Relaxed point defects in BiGaO3 (Pcca)

Each is one defect in a periodic cell, named by the atoms that it adds and removes. Nearby atoms may have rearranged, and its site needn't be the most stable one. Unless it was free, the lattice is the bulk crystal's, which may come from another functional.

One O vacancy (Bi16Ga16O47), relaxed in r2SCAN:
79
Lattice="-10.8659 0 0 5.433 0 9.9691 -16.2989 10.2797 0" pbc="T T T"
O -6.034 1.234 0.478
O -13.086 3.928 0.535
O -11.458 6.335 0.498
O -16.858 6.368 0.522
O -7.673 3.988 0.566
O -23.955 9.163 0.64
O -18.498 9.218 0.67
Bi -14.966 5.122 1.096
Bi -9.567 5.148 1.119
Bi -25.795 10.223 1.121
Bi -20.453 10.27 1.129
Ga -12.205 2.446 1.298
Ga -6.827 2.595 1.431
Ga -12.237 7.713 1.441
Ga -17.659 7.763 1.438
O -10.822 3.178 2.354
O -5.402 3.261 2.439
O -21.686 8.386 2.448
O -16.218 8.435 2.443
O -8.119 1.817 2.533
O -2.674 1.823 2.503
O -13.546 6.981 2.547
O -18.958 7.013 2.553
Ga -9.53 2.534 3.54
Ga -4.064 2.544 3.534
Ga -20.366 7.697 3.578
Ga -14.931 7.7 3.575
Bi -6.8 0.016 3.874
Bi -1.369 0.017 3.913
Bi -12.259 5.138 3.859
Bi -6.827 5.161 3.864
O -14.15 3.954 4.448
O -8.726 3.95 4.429
O -15.811 6.34 4.449
O -10.37 6.315 4.438
O -4.93 1.192 4.453
O 0.494 1.194 4.485
O -19.579 9.092 4.496
O -14.136 9.111 4.462
O -7.63 1.18 5.481
O -2.241 1.183 5.501
O -11.419 3.929 5.485
O -6.015 3.97 5.513
O -13.077 6.316 5.468
O -7.67 6.332 5.475
O -11.427 9.066 5.501
O -16.854 9.092 5.562
Bi -14.978 5.137 6.066
Bi -9.547 5.116 6.059
Bi -20.434 10.249 6.1
Bi -14.925 10.247 6.119
Ga -6.862 2.588 6.393
Ga -1.422 2.578 6.382
Ga -17.744 7.717 6.415
Ga -12.314 7.73 6.417
O -8.29 3.236 7.413
O -2.792 3.32 7.408
O -19.158 8.411 7.428
O -13.78 8.379 7.357
O -5.526 1.948 7.531
O -16.451 6.974 7.545
O -11.004 6.997 7.534
O -0.167 1.846 7.551
Ga -9.626 2.58 8.54
Ga -4.096 2.632 8.519
Ga -15.048 7.71 8.542
Ga -9.61 7.707 8.551
Bi -1.397 0.073 8.85
Bi -12.285 5.219 8.887
Bi -6.851 5.155 8.863
Bi 4.115 0.343 9.117
O -3.339 1.22 9.435
O 2.027 1.19 9.438
O -10.389 4.009 9.422
O -4.918 4.009 9.433
O -14.156 6.405 9.501
O -8.714 6.366 9.458
O -15.855 9.099 9.464
O -10.366 9.104 9.498
